Relaxed point defects in TiSn4O10 (P-1)

Each is one defect in a periodic cell, named by the atoms that it adds and removes. Nearby atoms may have rearranged, and its site needn't be the most stable one. Unless it was free, the lattice is the bulk crystal's, which may come from another functional.

Sn in place of one O atom (O79Sn33Ti8, charge +6), loosely relaxed in r2SCAN:
120
Lattice="9.4578 -5.6792 0.0118 9.4711 5.6783 -0.0092 0.011 2.6029 13.1172" pbc="T T T"
Sn 7.079 -2.838 0.031
Sn 4.853 -0.074 0.039
Sn 11.853 2.795 0.015
Sn 9.191 5.436 0.055
O 3.188 1.102 0.636
O 13.583 -1.741 0.722
O 7.865 1.104 0.749
O 8.001 -4.491 0.807
O 3.876 -1.723 0.835
O 12.633 0.986 0.763
O 8.532 -1.647 0.879
O 8.523 3.815 0.913
Sn 11.738 -1.433 1.153
O 10.73 -2.979 1.831
O 6.14 -2.922 1.846
O 10.34 -0.133 1.816
O 6.156 2.736 1.811
O 10.885 2.809 1.793
O 10.29 5.52 1.809
O 5.618 -0.129 1.904
O 15.121 -0.139 1.884
Sn 2.323 1.09 2.559
Sn 7.099 1.119 2.643
Ti 9.168 -1.82 2.697
Ti 14.403 -1.783 2.655
Ti 4.726 -1.71 2.657
Sn 16.522 1.106 2.656
Sn 11.798 1.25 2.676
Ti 9.46 3.974 2.705
O 12.626 -0.668 3.112
O 3.299 -0.554 3.35
O 8.596 2.325 3.343
O 3.833 2.356 3.261
O 8.505 -3.361 3.434
O 8.013 -0.553 3.417
O 13.324 2.355 3.354
O 8.057 5.117 3.397
O 10.298 -1.821 4.344
O 5.613 -1.804 4.376
O 1.473 1.026 4.435
O 10.384 3.835 4.36
O 5.621 3.874 4.379
O 6.212 1.042 4.464
O 10.931 1.008 4.455
O 15.656 1.022 4.48
Sn 11.803 -0.707 5.138
Sn 4.688 2.163 5.191
Sn 9.446 2.19 5.223
Sn 14.177 2.202 5.225
Sn 11.845 5.02 5.213
Sn 9.506 -3.467 5.297
Sn 7.068 -0.645 5.271
Sn 7.11 5.054 5.252
O 13.275 0.47 5.928
O 7.977 -2.328 6.028
O 12.697 -2.333 5.982
O 3.826 0.511 6.027
O 8.566 0.519 6.022
O 8.012 3.388 6.007
O 12.737 3.368 6.043
O 8.586 6.228 6.03
O 6.153 -0.808 7.089
O 10.945 -0.76 7.072
O 15.019 2.038 7.087
O 5.604 2.082 7.065
O 10.362 2.122 7.066
O 6.192 4.92 7.086
O 10.943 4.919 7.078
O 10.347 -3.557 7.198
Sn 7.021 -2.497 7.826
Sn 14.108 0.368 7.818
Sn 9.52 0.46 7.839
Sn 7.106 3.232 7.826
Sn 11.865 -2.39 7.864
Sn 4.74 0.402 7.871
Sn 11.833 3.258 7.901
Sn 9.455 6.046 7.858
O 8.518 -1.264 8.617
O 7.982 1.542 8.625
O 3.235 1.602 8.636
O 13.332 -1.303 8.735
O 12.668 1.531 8.679
O 17.488 1.607 8.673
O 8.557 4.396 8.736
O 13.284 4.439 8.775
O 15.098 0.282 9.736
O 6.166 3.135 9.684
O 15.656 3.174 9.724
O 10.314 5.928 9.741
O 10.301 0.222 9.786
O 5.6 0.25 9.767
O 10.871 3.136 9.757
O 10.954 -2.371 10.086
Ti 9.192 -1.295 10.263
Sn 2.396 1.292 10.402
Sn 7.107 1.457 10.45
Ti 4.977 4.379 10.377
Sn 16.609 1.503 10.479
Ti 9.459 4.287 10.455
Ti 14.224 4.268 10.455
Sn 11.823 1.476 10.563
O 12.758 -0.249 11.21
O 3.863 2.662 11.247
O 8.54 2.745 11.194
O 8.629 -2.825 11.312
O 8.116 -0.166 11.318
O 13.357 2.693 11.257
O 8.075 5.546 11.274
O 12.767 5.464 11.329
Sn 11.855 -1.832 11.939
O 5.604 4.232 12.206
O 15.115 4.312 12.236
O 6.294 1.432 12.314
O 1.55 1.791 12.329
O 10.31 4.334 12.265
O 10.9 1.411 12.429
O 15.852 1.519 12.369
Sn 9.346 2.643 13.058
Sn 14.338 2.654 13.106
Sn 7.06 5.386 13.059

Sn in place of one O atom (O79Sn33Ti8, charge +3, atomic moments summing to 0.8 μB), loosely relaxed in r2SCAN:
120
Lattice="9.4578 -5.6792 0.0118 9.4711 5.6783 -0.0092 0.011 2.6029 13.1172" pbc="T T T"
Sn 7.11 -2.829 0.015
Sn 4.799 -0.025 0.035
Sn 11.83 2.826 0.002
Sn 9.373 5.563 0.002
Sn 11.544 -1.925 0.707
O 3.269 1.127 0.749
O 12.723 1.135 0.746
O 8.049 -4.473 0.808
O 7.924 1.185 0.806
O 3.851 -1.689 0.863
O 8.578 -1.64 0.871
O 13.458 -1.593 0.868
O 8.524 3.967 0.873
O 10.54 -0.334 1.708
O 6.141 -2.944 1.818
O 10.829 2.677 1.796
O 6.096 2.752 1.799
O 10.393 5.45 1.828
O 5.653 -0.163 1.888
O 15.151 -0.138 1.867
O 10.676 -3.061 2.081
Ti 4.738 -1.756 2.616
Sn 2.389 1.035 2.606
Sn 11.855 1.105 2.612
Sn 16.559 1.09 2.634
Ti 9.483 3.937 2.643
Ti 9.244 -1.791 2.743
Ti 14.278 -1.729 2.687
Sn 7.04 1.155 2.653
O 13.307 2.344 3.345
O 3.837 2.353 3.328
O 3.357 -0.578 3.408
O 12.778 -0.6 3.352
O 8.059 -0.494 3.403
O 8.534 2.364 3.364
O 8.112 5.141 3.398
O 8.447 -3.297 3.476
O 10.396 3.824 4.341
O 5.661 -1.844 4.355
O 10.288 -1.796 4.412
O 10.897 0.975 4.391
O 5.669 3.832 4.377
O 1.471 0.997 4.451
O 6.179 1.011 4.478
O 15.649 0.982 4.451
Sn 11.81 -0.684 5.199
Sn 4.693 2.18 5.23
Sn 9.46 2.182 5.202
Sn 14.195 2.189 5.205
Sn 7.133 5.019 5.22
Sn 11.847 5.003 5.22
Sn 9.502 -3.486 5.295
Sn 7.086 -0.665 5.251
O 12.712 -2.317 6.041
O 8.551 0.528 6.027
O 13.257 0.517 5.982
O 8.045 3.384 6.039
O 12.769 3.374 6.04
O 8.564 6.221 6.036
O 8.006 -2.315 6.057
O 3.808 0.523 6.053
O 10.399 2.078 7.034
O 6.15 -0.806 7.07
O 10.917 -0.777 7.078
O 15.074 2.026 7.059
O 5.636 2.063 7.069
O 6.185 4.898 7.05
O 10.911 4.893 7.056
O 10.374 -3.609 7.15
Sn 7.031 -2.472 7.849
Sn 14.147 0.366 7.822
Sn 11.827 -2.405 7.923
Sn 4.742 0.401 7.887
Sn 9.5 0.448 7.85
Sn 7.092 3.248 7.858
Sn 11.833 3.267 7.878
Sn 9.453 6.052 7.867
O 8.003 1.577 8.648
O 12.719 1.571 8.638
O 13.322 -1.281 8.725
O 8.507 -1.241 8.664
O 3.283 1.595 8.675
O 17.489 1.611 8.672
O 8.52 4.426 8.748
O 13.287 4.433 8.761
O 5.649 0.229 9.748
O 10.347 0.193 9.737
O 15.123 0.248 9.708
O 6.092 3.108 9.693
O 10.841 3.134 9.695
O 15.613 3.148 9.702
O 10.357 5.892 9.715
O 10.887 -2.504 9.83
Ti 9.262 -1.358 10.311
Sn 2.371 1.372 10.444
Ti 4.888 4.397 10.425
Sn 7.104 1.472 10.47
Sn 11.842 1.488 10.47
Sn 16.582 1.503 10.48
Ti 9.457 4.318 10.476
Ti 14.2 4.297 10.475
O 12.817 -0.179 11.173
O 13.331 2.736 11.249
O 8.481 2.801 11.217
O 8.573 -2.876 11.273
O 8.136 -0.152 11.313
O 3.669 2.83 11.347
O 12.828 5.508 11.305
O 8.075 5.568 11.29
Sn 11.618 -1.551 12.119
O 10.803 1.589 12.203
O 5.647 4.238 12.212
O 10.316 4.322 12.238
O 15.16 4.295 12.221
O 6.239 1.43 12.322
O 15.713 1.469 12.325
O 10.968 7.124 12.316
Sn 9.342 2.694 13.078
Sn 14.301 2.682 13.117
Sn 7.069 5.448 13.095

Sn in place of one O atom (O79Sn33Ti8, charge +5, atomic moments summing to 0.8 μB), loosely relaxed in r2SCAN:
120
Lattice="9.4578 -5.6792 0.0118 9.4711 5.6783 -0.0092 0.011 2.6029 13.1172" pbc="T T T"
Sn 7.079 -2.845 0.021
Sn 4.802 -0.064 0.017
Sn 9.275 5.465 0.039
O 13.58 -1.743 0.728
O 3.219 1.119 0.679
O 8.014 -4.503 0.795
O 3.869 -1.734 0.842
O 12.625 0.989 0.765
O 7.899 1.125 0.76
O 8.526 -1.648 0.879
O 8.51 3.871 0.91
Sn 11.743 -1.411 1.18
O 6.15 -2.931 1.845
O 10.329 -0.129 1.82
O 6.162 2.737 1.81
O 10.865 2.793 1.784
O 10.315 5.52 1.824
O 10.741 -2.961 1.859
O 5.625 -0.138 1.879
O 15.121 -0.143 1.876
Ti 4.735 -1.71 2.634
Sn 2.345 1.092 2.563
Sn 7.094 1.109 2.636
Sn 16.538 1.092 2.64
Ti 9.17 -1.822 2.701
Ti 14.415 -1.782 2.657
Sn 11.797 1.26 2.68
Ti 9.455 3.96 2.681
O 12.627 -0.661 3.121
O 8.584 2.325 3.347
O 3.839 2.368 3.276
O 8.507 -3.365 3.438
O 3.317 -0.553 3.358
O 8.011 -0.557 3.419
O 13.326 2.358 3.351
O 8.059 5.111 3.399
O 10.384 3.83 4.35
O 5.623 -1.809 4.37
O 10.294 -1.816 4.35
O 1.479 1.027 4.432
O 5.625 3.872 4.383
O 6.201 1.039 4.458
O 10.927 1.005 4.456
O 15.659 1.014 4.466
Sn 11.801 -0.707 5.156
Sn 4.681 2.167 5.202
Sn 9.443 2.192 5.224
Sn 14.189 2.203 5.218
Sn 11.844 5.014 5.205
Sn 9.508 -3.47 5.3
Sn 7.063 -0.644 5.274
Sn 7.116 5.05 5.251
O 13.279 0.474 5.927
O 7.982 -2.323 6.037
O 12.691 -2.333 6.005
O 3.822 0.508 6.03
O 8.56 0.52 6.027
O 8.012 3.386 6.017
O 12.741 3.362 6.034
O 8.585 6.223 6.029
O 6.148 -0.805 7.091
O 10.933 -0.766 7.073
O 15.038 2.033 7.077
O 5.612 2.073 7.059
O 10.367 2.109 7.062
O 6.188 4.915 7.076
O 10.934 4.906 7.063
O 10.359 -3.58 7.176
Sn 7.025 -2.485 7.841
Sn 14.117 0.368 7.82
Sn 7.093 3.236 7.842
Sn 11.84 -2.395 7.909
Sn 4.729 0.406 7.88
Sn 9.515 0.454 7.853
Sn 11.834 3.257 7.892
Sn 9.462 6.045 7.861
O 8.519 -1.254 8.644
O 7.986 1.549 8.631
O 13.334 -1.296 8.726
O 12.682 1.542 8.668
O 3.25 1.593 8.663
O 17.496 1.608 8.67
O 8.546 4.399 8.737
O 13.293 4.423 8.761
O 15.122 0.262 9.719
O 6.129 3.114 9.69
O 10.865 3.127 9.738
O 15.649 3.164 9.724
O 10.346 5.9 9.727
O 5.62 0.238 9.756
O 10.327 0.218 9.79
O 10.929 -2.435 9.939
Ti 9.233 -1.319 10.287
Sn 2.371 1.356 10.442
Ti 4.94 4.389 10.395
Sn 7.105 1.456 10.456
Sn 16.61 1.501 10.477
Ti 9.469 4.302 10.456
Ti 14.208 4.295 10.457
Sn 11.833 1.494 10.554
O 12.83 -0.185 11.184
O 8.532 2.74 11.191
O 8.635 -2.855 11.301
O 8.119 -0.17 11.319
O 13.341 2.722 11.26
O 3.735 2.774 11.306
O 8.094 5.549 11.273
O 12.8 5.49 11.306
Sn 11.746 -1.604 12.037
O 5.63 4.223 12.206
O 10.325 4.28 12.247
O 15.12 4.302 12.239
O 6.255 1.422 12.309
O 15.81 1.488 12.344
O 10.976 7.227 12.335
O 10.917 1.396 12.439
Sn 9.341 2.625 13.045
Sn 14.331 2.651 13.096
Sn 7.079 5.392 13.056
Sn 11.841 5.409 13.102
